Relaxed structures from a DFT study of gaseous GeH3Cl; name: chlorogermane

They can include metastable forms and fragments. An ion may have rearranged or come apart. Learned potentials proposed many of the starting structures.

The cation of GeH3Cl (1 Cl, 1 Ge and 3 H atoms, charge +1, doublet), relaxed in ωB97X-D3(BJ):
5
pbc="F F F"
Ge 0.318 -0.12 0.097
H 0.533 -1.612 -0.032
H -0.253 0.533 -1.282
H 1.187 0.851 0.865
Cl -1.786 0.349 0.351

The anion of GeH3Cl (1 Cl, 1 Ge and 3 H atoms, charge -1, doublet), relaxed in ωB97X-D3(BJ):
5
pbc="F F F"
Ge 0.198 0.232 0.024
H 0.585 -1.051 0.818
H -0.073 -0.263 -1.429
H 1.639 0.939 -0.15
Cl -2.349 0.142 0.737
